Relaxed crystal structures

Er2Pd2Pt4B (P4/mmm), relaxed in r2SCAN:
{"group": "P4/mmm", "cell": {"a": 4.238, "c": 8.05}, "sites": [["Er", "2g", 0, 0, 0.2385], ["Pd", "2e", 0, 0.5, 0.5], ["Pt", "2f", 0, 0.5, 0], ["Pt", "2h", 0.5, 0.5, 0.2429], ["B", "1d", 0.5, 0.5, 0.5]]}
